Relaxed structures from a DFT study of the gas-phase insertion ScCl3 + SiF2 → Sc(SiClF2)Cl2

They can include metastable forms and fragments. Learned potentials proposed many of the starting structures.

A free molecule (3 Cl, 2 F, 1 Sc and 1 Si atoms, singlet), relaxed in ωB97X-D3(BJ):
7
pbc="F F F"
Sc -1.013 -0.884 -0.077
Cl -3.086 -0.066 0.337
Cl -0.478 -3.058 0.274
F 0.845 2.397 0.424
Si 0.937 0.81 0.426
F 2.496 0.506 0.39
Cl 0.299 0.294 -1.774

The reactants' complex (3 Cl, 2 F, 1 Sc and 1 Si atoms, singlet), relaxed in ωB97X-D3(BJ):
7
pbc="F F F"
Sc -0.878 0.361 0.513
Cl -1.387 0.824 2.671
Cl -2.607 0.133 -0.931
Cl 1.027 1.569 -0.321
F 0.466 -1.183 0.4
Si 1.994 -0.72 -0.435
F 1.385 -0.984 -1.897

An intermediate (3 Cl, 2 F, 1 Sc and 1 Si atoms, singlet), relaxed in ωB97X-D3(BJ):
7
pbc="F F F"
Sc 0.411 0.527 0.439
Cl 0.768 0.59 2.67
Cl -2.005 0.264 0.062
Cl 1.604 2.176 -0.557
F 0.159 -1.603 0.238
Si -0.98 -1.548 -1.086
F 0.042 -0.406 -1.766
